Relaxed structures from a DFT study of an adlayer of N(CH3)2 on Al-terminated θ-CuAl2(001)

They can include metastable forms and reference structures, such as a clean host or a free molecule. Learned potentials proposed many of the starting structures, and made any amorphous part.

A slab (Al64C20Cu24H60N10), relaxed in rev-vdW-DF2 with the first 48 atoms held:
178
Lattice="12.0884 0 0 0 12.0884 0 0 0 25" pbc="T T F"
Al 3.979 0.957 6
Al 10.023 0.957 6
Al 0.957 2.065 6
Al 7.001 2.065 6
Al 5.088 3.979 6
Al 11.132 3.979 6
Al 2.065 5.088 6
Al 8.11 5.088 6
Al 3.979 7.001 6
Al 10.023 7.001 6
Al 0.957 8.11 6
Al 7.001 8.11 6
Al 5.088 10.023 6
Al 11.132 10.023 6
Al 2.065 11.132 6
Al 8.11 11.132 6
Cu 0 0 7.218
Cu 6.044 0 7.218
Cu 3.022 3.022 7.218
Cu 9.066 3.022 7.218
Cu 0 6.044 7.218
Cu 6.044 6.044 7.218
Cu 3.022 9.066 7.218
Cu 9.066 9.066 7.218
Al 2.065 0.957 8.435
Al 8.11 0.957 8.435
Al 5.088 2.065 8.435
Al 11.132 2.065 8.435
Al 0.957 3.979 8.435
Al 7.001 3.979 8.435
Al 3.979 5.088 8.435
Al 10.023 5.088 8.435
Al 2.065 7.001 8.435
Al 8.11 7.001 8.435
Al 5.088 8.11 8.435
Al 11.132 8.11 8.435
Al 0.957 10.023 8.435
Al 7.001 10.023 8.435
Al 3.979 11.132 8.435
Al 10.023 11.132 8.435
Cu 0 0 9.653
Cu 6.044 0 9.653
Cu 3.022 3.022 9.653
Cu 9.066 3.022 9.653
Cu 0 6.044 9.653
Cu 6.044 6.044 9.653
Cu 3.022 9.066 9.653
Cu 9.066 9.066 9.653
Al 6.92 2.092 10.605
Al 11.212 10.002 10.605
Al 11.192 3.988 10.655
Al 0.961 8.117 10.73
Al 6.945 8.1 10.654
Al 10.048 0.987 10.84
Al 0.973 2.108 10.761
Al 5.069 3.98 10.762
Al 2.01 5.085 10.832
Al 5.07 9.977 10.777
Al 8.093 11.092 10.842
Al 2.017 11.156 10.819
Al 4.068 0.98 10.855
Al 8.096 5.081 10.873
Al 4.059 7.037 10.865
Al 10.04 7.005 10.88
Cu 2.948 9.079 12.046
Cu 9.056 2.998 12.132
Cu 3.046 3.059 12.051
Cu 9.089 9.076 12.138
Cu 0.084 0.187 12.27
Cu 6.051 5.913 12.294
Cu 12.084 6.145 12.279
Cu 5.989 11.868 12.278
Al 8.039 0.884 12.826
Al 6.698 3.495 12.813
Al 11.465 8.59 12.804
Al 10.116 11.191 12.825
Al 11.46 2.556 12.869
Al 10.01 5.06 12.948
Al 6.696 9.51 12.886
Al 2.301 1.04 12.98
Al 3.797 5.088 12.993
Al 2.212 7.038 12.953
Al 8.123 7.011 12.955
Al 3.756 11.062 12.995
Al 5.053 0.995 14.309
Al 1.094 11.027 14.29
N 9.083 12.085 14.254
Al 1 5.046 14.375
N 9.077 6.039 14.431
Al 5.173 6.974 14.414
N 6.031 2.742 14.527
N 0.063 9.304 14.531
H 9.802 1.923 14.594
N 0.06 3.253 14.634
H 8.392 10.149 14.606
H 10.752 7.28 14.701
N 6.021 8.802 14.659
H 2.017 2.481 14.819
H 4.088 3.513 14.771
H 7.381 4.835 14.773
H 1.955 8.412 14.811
H 4.044 9.53 14.799
H 10.905 0.648 15.131
C 9.846 0.936 15.069
H 0.74 1.283 15.118
H 8.104 2.801 15.072
H 0.598 7.326 15.147
H 10.088 9.258 15.125
C 8.331 11.14 15.071
H 7.266 11.412 15.122
C 5.087 3.621 15.228
H 10.188 3.878 15.18
H 5.361 4.679 15.159
H 7.989 8.228 15.235
C 0.938 8.362 15.239
H 5.284 10.752 15.153
C 1.019 2.334 15.264
C 8.149 5.367 15.341
C 10.029 6.726 15.304
C 5.025 9.693 15.274
C 7.157 2.393 15.439
C 11.037 9.708 15.433
H 10.906 10.796 15.425
H 7.272 1.306 15.526
C 11.11 3.524 15.66
C 7.058 8.577 15.699
H 10.57 5.99 15.91
H 8.669 4.667 16.017
H 7.661 6.114 15.977
H 9.523 7.408 16.009
H 9.432 1.016 16.087
H 8.74 11.074 16.093
N 4.831 0.679 16.184
H 3.083 1.852 16.212
H 10.874 2.624 16.24
H 2.908 4.027 16.177
N 1.312 5.41 16.239
H 3.209 7.92 16.224
H 2.931 10.019 16.21
N 1.292 11.34 16.173
H 1.088 2.507 16.343
H 5.014 3.364 16.288
N 4.85 6.589 16.265
H 1.007 8.602 16.304
H 4.937 9.508 16.348
H 7.269 9.496 16.259
H 11.476 4.272 16.372
H 6.7 7.838 16.426
H 6.975 2.773 16.456
H 11.248 9.422 16.475
H 11.754 0.502 16.771
H 6.491 11.568 16.794
C 3.803 1.41 16.897
C 2.271 4.542 16.898
C 3.88 7.434 16.936
C 2.267 10.544 16.893
H 6.269 5.139 16.951
H 11.943 6.805 16.964
C 5.705 0.124 17.198
C 0.437 11.932 17.181
C 5.59 5.914 17.317
C 0.576 6.06 17.309
H 4.222 2.226 17.534
H 1.782 3.774 17.543
H 3.241 0.765 17.597
H 2.933 5.105 17.578
H 3.251 6.852 17.632
H 4.355 8.222 17.568
H 1.787 9.783 17.555
H 2.899 11.151 17.568
H 6.212 0.918 17.799
H 12 11.158 17.791
H 1.026 0.448 17.905
H 0.016 5.329 17.944
H 6.197 6.62 17.937
H 5.131 11.602 17.928
H 4.898 5.419 18.029
H 1.265 6.582 18.005

A slab (Al64C20Cu24H60N10), relaxed in rev-vdW-DF2 with the first 48 atoms held:
178
Lattice="12.0884 0 0 0 12.0884 0 0 0 25" pbc="T T F"
Al 3.979 0.957 6
Al 10.023 0.957 6
Al 0.957 2.065 6
Al 7.001 2.065 6
Al 5.088 3.979 6
Al 11.132 3.979 6
Al 2.065 5.088 6
Al 8.11 5.088 6
Al 3.979 7.001 6
Al 10.023 7.001 6
Al 0.957 8.11 6
Al 7.001 8.11 6
Al 5.088 10.023 6
Al 11.132 10.023 6
Al 2.065 11.132 6
Al 8.11 11.132 6
Cu 0 0 7.218
Cu 6.044 0 7.218
Cu 3.022 3.022 7.218
Cu 9.066 3.022 7.218
Cu 0 6.044 7.218
Cu 6.044 6.044 7.218
Cu 3.022 9.066 7.218
Cu 9.066 9.066 7.218
Al 2.065 0.957 8.435
Al 8.11 0.957 8.435
Al 5.088 2.065 8.435
Al 11.132 2.065 8.435
Al 0.957 3.979 8.435
Al 7.001 3.979 8.435
Al 3.979 5.088 8.435
Al 10.023 5.088 8.435
Al 2.065 7.001 8.435
Al 8.11 7.001 8.435
Al 5.088 8.11 8.435
Al 11.132 8.11 8.435
Al 0.957 10.023 8.435
Al 7.001 10.023 8.435
Al 3.979 11.132 8.435
Al 10.023 11.132 8.435
Cu 0 0 9.653
Cu 6.044 0 9.653
Cu 3.022 3.022 9.653
Cu 9.066 3.022 9.653
Cu 0 6.044 9.653
Cu 6.044 6.044 9.653
Cu 3.022 9.066 9.653
Cu 9.066 9.066 9.653
Al 8.185 5.125 10.622
Al 5.112 9.934 10.649
Al 0.979 2.112 10.749
Al 6.933 2.098 10.693
Al 11.124 4.055 10.746
Al 11.175 9.973 10.73
Al 10.031 0.988 10.803
Al 5.058 3.966 10.767
Al 3.998 7.053 10.832
Al 10.125 7.078 10.816
Al 7.056 8.046 10.809
Al 0.927 8.146 10.827
Al 2.058 11.169 10.845
Al 4.05 1.034 10.863
Al 1.979 5.034 10.887
Al 8.127 11.097 10.863
Cu 12.081 0.158 12.059
Cu 9.1 3.118 12.127
Cu 6.09 6.077 12.136
Cu 6.114 0.045 12.163
Cu 9.11 8.975 12.242
Cu 2.93 9.092 12.232
Cu 3.026 3.012 12.272
Cu 11.941 6.096 12.348
Al 6.819 3.809 12.793
Al 6.617 9.696 12.798
Al 4.035 11.163 12.811
Al 8.187 1.004 12.872
Al 11.478 2.518 12.872
Al 3.939 5.236 12.926
Al 8.528 6.409 12.871
Al 10.106 11.151 12.913
Al 2.045 6.959 12.979
Al 2.151 0.846 13.174
Al 0.957 10.373 13.323
Al 1.243 4.316 13.744
Al 4.717 1.494 14.046
Al 10.688 7.767 14.02
Al 9.95 4.491 14.125
N 9.099 0.004 14.341
Al 4.403 7.663 14.295
N 5.971 3.036 14.372
N 5.982 8.919 14.488
N 12.085 9.154 14.525
H 8.179 10.205 14.58
H 6.829 6.99 14.706
N 1.592 11.708 14.727
H 8.009 8.286 14.819
H 12.084 0.975 14.911
H 7.131 1.362 14.911
H 10.216 1.722 14.909
H 4.184 4.077 14.91
H 5.677 5.048 14.998
H 5.3 10.868 15.039
H 11.376 11.105 14.98
H 7.983 2.927 15.132
C 6.981 8.01 15.095
H 1.99 8.644 15.093
C 8.204 11.189 15.069
H 7.19 11.597 15.091
C 7.015 2.414 15.216
C 5.259 4.049 15.171
H 0.871 7.29 15.158
H 3.078 10.281 15.157
C 0.957 8.376 15.34
C 9.688 0.874 15.367
H 10.242 9.823 15.39
C 11.303 10.085 15.372
C 0.804 0.565 15.524
H 8.037 5.808 15.491
C 5.605 9.925 15.513
N 1.387 4.308 15.593
C 2.518 11.073 15.67
H 1.435 1.394 15.846
H 2.878 5.792 15.833
H 11.913 2.95 15.868
N 9.365 4.229 15.898
H 11.711 5.871 15.943
N 10.286 7.436 15.878
H 10.369 0.316 16.025
N 4.532 1.255 15.954
H 8.896 1.273 16.008
H 2.922 2.631 16.01
H 4.791 9.563 16.142
H 8.549 11.049 16.108
H 3.244 11.792 16.063
H 5.31 3.824 16.243
N 4.3 7.408 16.21
H 6.889 7.994 16.184
H 6.445 10.116 16.19
H 6.711 2.4 16.268
C 8.292 5.118 16.301
H 0.385 0.106 16.44
C 2.212 5.152 16.422
H 0.795 8.53 16.413
H 11.659 10.105 16.412
C 0.517 3.556 16.461
H 5.926 6.044 16.461
H 8.916 8.966 16.484
H 1.944 10.626 16.502
H 6.217 0.091 16.553
H 7.391 4.543 16.587
C 11.128 6.514 16.615
C 3.551 2.03 16.684
H 2.855 8.886 16.74
H 10.382 2.635 16.913
C 9.597 8.214 16.891
C 5.32 0.566 16.955
C 5.162 6.569 17.027
H 1.08 2.887 17.147
C 9.62 3.401 17.063
H 12.017 4.223 17.113
H 2.829 4.554 17.122
H 1.588 5.807 17.063
H 8.562 5.718 17.191
C 3.471 8.107 17.179
H 2.892 1.388 17.312
H 10.537 5.866 17.285
H 11.84 7.05 17.285
H 4.039 2.725 17.405
H 8.688 2.891 17.392
H 4.736 11.873 17.496
H 4.584 5.811 17.599
H 8.994 7.565 17.561
H 10.311 8.746 17.564
H 5.662 1.275 17.745
H 2.8 7.42 17.738
H 5.696 7.181 17.791
H 9.938 4.018 17.93
H 4.107 8.601 17.949

A slab (Al64C20Cu24H60N10), relaxed in rev-vdW-DF2 with the first 48 atoms held:
178
Lattice="12.0884 0 0 0 12.0884 0 0 0 25" pbc="T T F"
Al 3.979 0.957 6
Al 10.023 0.957 6
Al 0.957 2.065 6
Al 7.001 2.065 6
Al 5.088 3.979 6
Al 11.132 3.979 6
Al 2.065 5.088 6
Al 8.11 5.088 6
Al 3.979 7.001 6
Al 10.023 7.001 6
Al 0.957 8.11 6
Al 7.001 8.11 6
Al 5.088 10.023 6
Al 11.132 10.023 6
Al 2.065 11.132 6
Al 8.11 11.132 6
Cu 0 0 7.218
Cu 6.044 0 7.218
Cu 3.022 3.022 7.218
Cu 9.066 3.022 7.218
Cu 0 6.044 7.218
Cu 6.044 6.044 7.218
Cu 3.022 9.066 7.218
Cu 9.066 9.066 7.218
Al 2.065 0.957 8.435
Al 8.11 0.957 8.435
Al 5.088 2.065 8.435
Al 11.132 2.065 8.435
Al 0.957 3.979 8.435
Al 7.001 3.979 8.435
Al 3.979 5.088 8.435
Al 10.023 5.088 8.435
Al 2.065 7.001 8.435
Al 8.11 7.001 8.435
Al 5.088 8.11 8.435
Al 11.132 8.11 8.435
Al 0.957 10.023 8.435
Al 7.001 10.023 8.435
Al 3.979 11.132 8.435
Al 10.023 11.132 8.435
Cu 0 0 9.653
Cu 6.044 0 9.653
Cu 3.022 3.022 9.653
Cu 9.066 3.022 9.653
Cu 0 6.044 9.653
Cu 6.044 6.044 9.653
Cu 3.022 9.066 9.653
Cu 9.066 9.066 9.653
Al 6.921 2.088 10.606
Al 11.213 9.998 10.604
Al 5.078 3.975 10.746
Al 11.191 3.988 10.654
Al 0.969 8.112 10.746
Al 6.944 8.099 10.656
Al 4.05 0.958 10.838
Al 10.046 0.991 10.842
Al 0.974 2.109 10.768
Al 1.999 5.071 10.846
Al 4.05 7.022 10.849
Al 5.072 9.978 10.77
Al 2 11.135 10.835
Al 8.09 11.097 10.842
Al 8.096 5.082 10.876
Al 10.04 7.006 10.877
Cu 3.07 3.037 12.047
Cu 2.973 9.056 12.048
Cu 9.052 3.005 12.135
Cu 9.085 9.082 12.136
Cu 0.074 0.202 12.275
Cu 6.052 5.926 12.288
Cu 12.086 6.16 12.288
Cu 5.978 11.884 12.275
Al 8.032 0.889 12.826
Al 6.685 3.496 12.809
Al 11.453 8.593 12.81
Al 10.109 11.197 12.825
Al 11.454 2.567 12.877
Al 6.688 9.521 12.878
Al 2.299 1.035 12.987
Al 3.815 5.069 12.974
Al 10.013 5.068 12.953
Al 2.233 7.021 12.973
Al 8.125 7.017 12.954
Al 3.752 11.056 12.989
N 9.072 -0.001 14.254
Al 5.004 1.024 14.305
Al 1.055 11.056 14.298
Al 0.946 5.077 14.395
N 9.071 6.043 14.433
Al 5.115 7.006 14.395
N 6.009 2.759 14.528
N 0.046 9.323 14.53
H 9.779 1.929 14.599
N 0.05 3.267 14.646
N 6.009 8.817 14.647
H 8.375 10.153 14.602
H 7.38 4.826 14.745
H 10.757 7.266 14.734
H 2.017 2.516 14.813
H 4.09 3.59 14.79
H 1.958 8.477 14.792
H 4.043 9.569 14.811
H 10.892 0.659 15.128
C 9.83 0.941 15.07
H 0.756 1.305 15.128
H 8.079 2.813 15.091
H 10.068 9.267 15.111
H 5.303 10.777 15.141
C 8.316 11.143 15.069
H 7.252 11.419 15.121
C 5.098 3.669 15.234
H 10.174 3.868 15.205
H 5.405 4.716 15.156
H 0.633 7.361 15.154
H 7.973 8.216 15.205
C 0.949 8.405 15.234
C 1.025 2.359 15.268
C 8.134 5.363 15.327
C 10.013 6.722 15.322
C 5.032 9.722 15.272
C 7.131 2.385 15.434
C 11.017 9.706 15.438
H 7.255 1.296 15.476
H 10.888 10.794 15.462
C 11.1 3.516 15.678
C 7.048 8.568 15.679
H 10.531 5.981 15.941
H 8.648 4.666 16.011
H 7.628 6.104 15.957
H 9.502 7.413 16.014
H 9.418 1.015 16.09
H 8.724 11.075 16.091
N 4.799 0.71 16.185
H 3.092 1.943 16.228
H 10.875 2.607 16.248
H 2.878 4.087 16.202
H 3.176 7.981 16.201
H 7.273 9.477 16.25
H 2.944 10.102 16.207
N 1.264 11.37 16.177
H 1.099 2.533 16.346
H 5.025 3.418 16.296
N 1.264 5.449 16.254
N 4.798 6.628 16.252
H 1.024 8.654 16.297
H 4.953 9.541 16.349
H 11.461 4.259 16.398
H 6.687 7.824 16.398
H 6.938 2.721 16.464
H 11.221 9.388 16.472
H 11.715 0.515 16.78
H 6.448 11.577 16.78
C 3.798 1.468 16.907
C 2.226 4.589 16.918
C 3.832 7.483 16.918
C 2.262 10.6 16.892
H 6.236 5.205 16.957
H 11.913 6.87 16.962
C 5.671 0.139 17.191
C 0.403 11.95 17.187
C 5.537 5.967 17.313
C 0.525 6.109 17.316
H 4.247 2.265 17.549
H 1.807 9.821 17.55
H 3.215 0.839 17.605
H 1.742 3.812 17.556
H 2.874 5.159 17.607
H 3.188 6.909 17.606
H 4.313 8.263 17.556
H 2.872 11.224 17.571
H 6.189 0.925 17.793
H 11.974 11.169 17.795
H 0.989 0.468 17.912
H 12.03 5.389 17.942
H 6.123 6.685 17.939
H 5.095 11.62 17.922
H 4.847 5.46 18.019
H 1.216 6.616 18.022

A slab (Al64C20Cu24H60N10), relaxed in rev-vdW-DF2 with the first 48 atoms held:
178
Lattice="12.0884 0 0 0 12.0884 0 0 0 25" pbc="T T F"
Al 3.979 0.957 6
Al 10.023 0.957 6
Al 0.957 2.065 6
Al 7.001 2.065 6
Al 5.088 3.979 6
Al 11.132 3.979 6
Al 2.065 5.088 6
Al 8.11 5.088 6
Al 3.979 7.001 6
Al 10.023 7.001 6
Al 0.957 8.11 6
Al 7.001 8.11 6
Al 5.088 10.023 6
Al 11.132 10.023 6
Al 2.065 11.132 6
Al 8.11 11.132 6
Cu 0 0 7.218
Cu 6.044 0 7.218
Cu 3.022 3.022 7.218
Cu 9.066 3.022 7.218
Cu 0 6.044 7.218
Cu 6.044 6.044 7.218
Cu 3.022 9.066 7.218
Cu 9.066 9.066 7.218
Al 2.065 0.957 8.435
Al 8.11 0.957 8.435
Al 5.088 2.065 8.435
Al 11.132 2.065 8.435
Al 0.957 3.979 8.435
Al 7.001 3.979 8.435
Al 3.979 5.088 8.435
Al 10.023 5.088 8.435
Al 2.065 7.001 8.435
Al 8.11 7.001 8.435
Al 5.088 8.11 8.435
Al 11.132 8.11 8.435
Al 0.957 10.023 8.435
Al 7.001 10.023 8.435
Al 3.979 11.132 8.435
Al 10.023 11.132 8.435
Cu 0 0 9.653
Cu 6.044 0 9.653
Cu 3.022 3.022 9.653
Cu 9.066 3.022 9.653
Cu 0 6.044 9.653
Cu 6.044 6.044 9.653
Cu 3.022 9.066 9.653
Cu 9.066 9.066 9.653
Al 6.92 2.09 10.604
Al 11.212 10.001 10.605
Al 5.075 3.976 10.749
Al 11.19 3.988 10.655
Al 0.966 8.114 10.743
Al 6.942 8.101 10.655
Al 4.049 0.959 10.838
Al 10.043 0.991 10.841
Al 0.973 2.11 10.767
Al 1.998 5.07 10.847
Al 5.07 9.979 10.77
Al 2 11.137 10.833
Al 8.088 11.096 10.842
Al 8.094 5.082 10.876
Al 4.049 7.023 10.851
Al 10.037 7.006 10.876
Cu 3.068 3.037 12.049
Cu 2.97 9.058 12.047
Cu 9.051 3.005 12.134
Cu 9.082 9.081 12.135
Cu 0.069 0.202 12.273
Cu 6.047 5.926 12.289
Cu 12.082 6.161 12.286
Cu 5.974 11.886 12.274
Al 8.027 0.891 12.825
Al 6.686 3.497 12.809
Al 11.45 8.592 12.808
Al 10.104 11.197 12.825
Al 11.449 2.564 12.876
Al 6.686 9.523 12.878
Al 2.294 1.035 12.986
Al 3.808 5.071 12.977
Al 10.01 5.069 12.951
Al 2.227 7.025 12.971
Al 8.121 7.017 12.953
Al 3.748 11.057 12.988
N 9.066 0 14.253
Al 5.001 1.03 14.3
Al 1.05 11.058 14.298
Al 0.945 5.075 14.389
N 9.067 6.043 14.431
Al 5.113 7.008 14.396
N 6.01 2.763 14.529
N 0.039 9.325 14.528
H 9.772 1.931 14.597
N 0.044 3.267 14.643
N 6.005 8.82 14.645
H 8.362 10.158 14.6
H 7.383 4.819 14.739
H 10.752 7.269 14.733
H 2.009 2.513 14.81
H 4.096 3.605 14.792
H 1.952 8.483 14.794
H 4.035 9.562 14.809
H 10.887 0.661 15.125
C 9.825 0.942 15.068
H 0.747 1.306 15.132
H 8.078 2.817 15.099
H 10.059 9.269 15.102
H 5.288 10.778 15.136
C 8.307 11.147 15.068
H 7.245 11.426 15.122
C 5.104 3.678 15.235
H 10.168 3.871 15.199
H 5.418 4.723 15.157
H 0.628 7.365 15.156
H 7.971 8.223 15.204
C 0.943 8.41 15.236
C 1.018 2.36 15.268
C 8.129 5.364 15.324
C 10.008 6.724 15.321
C 5.025 9.722 15.269
C 7.13 2.384 15.435
C 11.007 9.707 15.433
H 7.254 1.294 15.468
H 10.88 10.796 15.459
C 11.094 3.519 15.674
C 7.044 8.572 15.678
H 10.526 5.983 15.94
H 7.614 6.105 15.946
H 8.644 4.674 16.015
H 9.495 7.414 16.012
H 9.414 1.017 16.088
H 8.716 11.076 16.09
N 4.793 0.714 16.178
H 3.095 1.958 16.212
H 10.867 2.611 16.247
H 2.877 4.09 16.19
N 1.262 5.45 16.247
H 3.169 7.99 16.199
H 2.956 10.135 16.21
N 1.256 11.375 16.177
H 1.095 2.538 16.345
H 5.03 3.427 16.297
N 4.792 6.637 16.253
H 1.016 8.661 16.297
H 4.948 9.541 16.345
H 7.266 9.481 16.25
H 11.457 4.263 16.391
H 6.684 7.827 16.396
H 6.932 2.709 16.468
H 11.207 9.388 16.468
H 11.701 0.512 16.78
H 6.434 11.573 16.781
C 3.792 1.478 16.896
C 2.227 4.592 16.909
C 3.824 7.491 16.916
C 2.257 10.613 16.894
H 6.233 5.218 16.964
H 11.909 6.866 16.958
C 5.659 0.14 17.188
C 0.388 11.946 17.186
C 5.531 5.978 17.317
C 0.523 6.107 17.311
H 4.242 2.272 17.541
H 1.746 3.815 17.549
H 1.809 9.818 17.539
H 3.201 0.853 17.59
H 2.877 5.163 17.595
H 3.178 6.917 17.602
H 4.302 8.27 17.556
H 2.848 11.239 17.587
H 6.178 0.923 17.791
H 11.958 11.161 17.789
H 0.969 0.462 17.917
H 12.029 5.385 17.936
H 6.114 6.699 17.943
H 5.077 11.624 17.917
H 4.84 5.471 18.022
H 1.212 6.614 18.017
